Relaxed surfaces of MgBiRb (P4/nmm)

Miller indices refer to the conventional cell with roughly a = 4.9 Å, c = 8.7 Å. A slab's termination, or an adsorbate's site, needn't be the most stable one. Unless it was free, the lattice is the bulk crystal's, which may come from another functional.

A (001) slab (4 Bi, 4 Mg and 4 Rb atoms), relaxed in r2SCAN+rVV10:
12
Lattice="4.9454 0 0 0 4.9454 0 0 0 30.6052" pbc="T T F"
Rb 3.709 3.709 7.965
Bi 1.236 1.236 9.292
Mg 3.709 1.236 10.989
Mg 1.236 3.709 10.989
Bi 3.709 3.709 12.676
Rb 1.236 1.236 14.023
Rb 3.709 3.709 16.582
Bi 1.236 1.236 17.929
Mg 3.709 1.236 19.617
Mg 1.236 3.709 19.617
Bi 3.709 3.709 21.313
Rb 1.236 1.236 22.641

A (101) slab (8 Bi, 8 Mg and 8 Rb atoms), relaxed in r2SCAN+rVV10:
24
Lattice="4.9454 0 0 0 9.9466 0 0 0 32.1882" pbc="T T F"
Rb 3.709 0.803 7.948
Mg 3.709 6.823 8.891
Bi 1.236 8.309 9.274
Bi 3.709 4.119 9.86
Mg 1.236 5.572 10.681
Rb 1.236 1.757 11.38
Rb 3.709 8.285 12.289
Mg 3.709 4.413 12.853
Bi 1.236 5.872 13.701
Bi 3.709 1.722 14.184
Mg 1.236 3.189 15.017
Rb 1.236 9.273 15.674
Rb 3.709 5.813 16.514
Mg 3.709 1.951 17.171
Bi 1.236 3.417 18.004
Bi 3.709 9.214 18.488
Mg 1.236 0.727 19.335
Rb 1.236 6.801 19.899
Rb 3.709 3.382 20.808
Mg 3.709 9.515 21.507
Bi 1.236 1.021 22.328
Bi 3.709 6.778 22.914
Mg 1.236 8.263 23.297
Rb 1.236 4.337 24.241

A (111) slab (10 Bi, 10 Mg and 10 Rb atoms), relaxed in r2SCAN+rVV10:
30
Lattice="6.9939 0 0 3.497 9.3116 0 0 0 30.8363" pbc="T T F"
Rb 3.497 2.178 7.894
Bi 6.994 1.005 8.026
Mg 5.007 8.279 9.212
Mg 8.98 8.279 9.212
Rb 6.994 4.588 9.286
Bi 3.497 5.827 9.871
Bi 6.994 8.921 11.22
Rb 6.994 1.008 11.891
Mg 5.223 6.695 12.193
Mg 8.764 6.695 12.193
Rb 3.497 3.23 12.54
Bi 6.994 4.513 13.153
Bi 3.497 7.61 14.48
Rb 6.994 8.818 14.942
Mg 5.24 5.372 15.418
Mg 8.748 5.372 15.418
Rb 6.994 1.926 15.894
Bi 3.497 3.134 16.356
Bi 6.994 6.231 17.683
Rb 3.497 7.513 18.296
Mg 1.77 4.048 18.643
Mg 5.223 4.048 18.643
Rb 3.497 0.424 18.945
Bi 6.994 1.823 19.616
Bi 3.497 4.917 20.966
Mg 1.987 2.465 21.625
Mg 5.007 2.465 21.625
Rb 6.994 6.156 21.551
Bi 3.497 0.426 22.811
Rb 3.497 8.566 22.942

A (100) slab (6 Bi, 6 Mg and 6 Rb atoms), relaxed in r2SCAN+rVV10:
18
Lattice="4.9454 0 0 0 8.63 0 0 0 28.2636" pbc="T T F"
Rb 1.236 2.876 7.739
Bi 1.236 6.768 7.962
Mg 3.709 8.121 8.249
Bi 3.709 1.596 10.313
Mg 1.236 8.466 10.397
Rb 3.709 5.385 10.565
Rb 1.236 2.977 12.812
Mg 3.709 8.589 12.877
Bi 1.236 6.914 12.978
Bi 3.709 1.716 15.286
Mg 1.236 0.041 15.386
Rb 3.709 5.653 15.452
Rb 1.236 3.245 17.699
Mg 3.709 0.164 17.867
Bi 1.236 7.034 17.95
Mg 1.236 0.509 20.015
Bi 3.709 1.862 20.302
Rb 3.709 5.754 20.525

A (112) slab (10 Bi, 10 Mg and 10 Rb atoms), relaxed in r2SCAN+rVV10:
30
Lattice="6.9939 0 0 0 11.1082 0 0 0 27.8755" pbc="T T F"
Rb 0 3.421 7.888
Bi 3.497 9.118 8.224
Bi 3.497 4.309 8.79
Mg 2.001 6.829 8.846
Mg 4.993 6.829 8.846
Rb 0 10.115 8.752
Rb 3.497 0.999 10.536
Bi 0 6.869 10.958
Mg 1.78 4.456 11.252
Mg 5.214 4.456 11.252
Bi 0 2.081 11.481
Rb 3.497 8.023 11.962
Rb 0 9.982 13.303
Bi 3.497 4.692 13.679
Mg 1.75 2.301 13.938
Mg 5.244 2.301 13.938
Bi 3.497 11.018 14.197
Rb 0 5.728 14.573
Rb 3.497 7.688 15.913
Bi 0 2.522 16.394
Mg 1.78 0.146 16.624
Mg 5.214 0.146 16.624
Bi 0 8.841 16.917
Rb 3.497 3.604 17.339
Mg 2.001 8.881 19.029
Mg 4.993 8.881 19.029
Bi 3.497 0.293 19.086
Rb 0 5.595 19.123
Bi 3.497 6.592 19.651
Rb 0 1.182 19.988

A (223) slab (14 Bi, 14 Mg and 14 Rb atoms), relaxed in r2SCAN+rVV10 with the first 16 atoms held:
42
Lattice="6.9939 0 0 3.497 20.1981 0 0 0 26.0984" pbc="T T F"
Rb 3.497 13.062 11.471
Mg 5.245 16.566 11.555
Mg 8.742 16.566 11.555
Rb 3.497 20.069 11.639
Bi 6.994 14.214 12.172
Bi 6.994 7.91 12.432
Rb 3.497 2.054 12.966
Mg 1.748 5.558 13.049
Mg 5.245 5.558 13.049
Rb 3.497 9.062 13.133
Bi 6.994 3.207 13.666
Bi 3.497 17.101 13.927
Rb 6.994 11.245 14.46
Mg 5.245 14.749 14.543
Mg 8.742 14.749 14.543
Rb 6.994 18.253 14.627
Bi 6.994 0.554 7.866
Rb 3.497 1.733 8.045
Rb 6.994 15.025 8.4
Mg 5.004 18.565 8.781
Mg 8.984 18.565 8.781
Bi 3.497 16.063 9.159
Bi 3.497 9.688 9.392
Rb 6.994 3.842 9.813
Rb 6.994 10.796 9.84
Mg 1.979 7.494 10.291
Mg 5.015 7.494 10.291
Bi 3.497 4.991 10.636
Bi 6.994 18.904 10.87
Bi 3.497 12.41 15.228
Bi 3.497 6.125 15.462
Mg 1.979 3.622 15.808
Mg 5.015 3.622 15.808
Rb 6.994 0.32 16.259
Rb 6.994 7.275 16.286
Bi 3.497 1.428 16.706
Bi 6.994 15.252 16.94
Mg 5.487 12.75 17.318
Mg 8.501 12.75 17.318
Rb 3.497 16.289 17.699
Rb 3.497 9.384 18.053
Bi 6.994 10.562 18.233

A (213) slab (12 Bi, 12 Mg and 12 Rb atoms), relaxed in r2SCAN+rVV10:
36
Lattice="11.0584 0 0 -2.2117 10.8858 0 0 0 25.5435" pbc="T T F"
Rb 5.215 8.791 7.823
Bi 8.241 10.573 8.145
Mg 8.38 1.628 8.316
Bi 9.358 4.345 8.71
Rb 1.597 5.811 8.704
Mg 0.178 2.18 9.129
Rb 0.496 10.235 9.516
Bi 6.012 0.955 9.801
Mg 4.102 3.019 10.064
Rb 8.31 7.473 10.346
Bi 4.981 5.74 10.377
Mg 7.208 3.67 10.592
Mg -0.608 4.399 11.482
Bi 1.717 2.433 11.59
Rb 9.312 0.555 11.798
Bi 0.559 7.083 12.089
Rb 3.815 8.859 12.088
Mg 2.777 5.126 12.349
Mg 6.07 5.658 13.195
Rb 5.032 1.926 13.456
Bi 8.288 3.701 13.454
Rb -0.465 10.229 13.745
Bi 7.13 8.351 13.954
Mg 9.455 6.386 14.061
Mg 1.638 7.115 14.951
Rb 0.537 3.311 15.198
Bi 3.866 5.044 15.167
Mg 4.744 7.765 15.479
Bi 2.834 9.829 15.742
Rb 8.351 0.549 16.027
Mg 8.669 8.604 16.414
Rb 7.249 4.973 16.84
Bi -0.511 6.439 16.833
Mg 0.467 9.156 17.227
Bi 0.606 0.211 17.398
Rb 3.631 1.994 17.721

A (203) slab (12 Bi, 12 Mg and 12 Rb atoms), relaxed in r2SCAN+rVV10 with the first 16 atoms held:
36
Lattice="4.9454 0 0 0 22.7601 0 0 0 27.151" pbc="T T F"
Rb 1.236 3.435 11.595
Mg 1.236 7.35 11.7
Mg 3.709 18.73 11.7
Rb 3.709 22.646 11.805
Bi 3.709 15.838 12.474
Bi 1.236 20.011 12.801
Rb 1.236 13.203 13.471
Mg 3.709 5.739 13.576
Mg 1.236 17.119 13.576
Rb 3.709 9.654 13.68
Bi 3.709 2.846 14.35
Bi 1.236 7.019 14.677
Rb 1.236 0.211 15.346
Mg 1.236 4.127 15.451
Mg 3.709 15.507 15.451
Rb 3.709 19.422 15.556
Rb 3.709 3.197 8.025
Mg 3.709 21.949 8.251
Bi 3.709 19.137 8.744
Bi 1.236 0.585 8.905
Rb 1.236 16.663 9.648
Mg 1.236 20.396 9.788
Rb 3.709 12.778 9.934
Mg 3.709 8.861 10.103
Bi 3.709 6.067 10.603
Bi 1.236 10.265 10.761
Bi 3.709 12.592 16.39
Bi 1.236 16.791 16.548
Mg 1.236 13.996 17.048
Rb 1.236 10.079 17.217
Mg 3.709 2.461 17.363
Rb 3.709 6.195 17.503
Bi 3.709 22.272 18.246
Bi 1.236 3.72 18.407
Mg 1.236 0.908 18.9
Rb 1.236 19.66 19.126
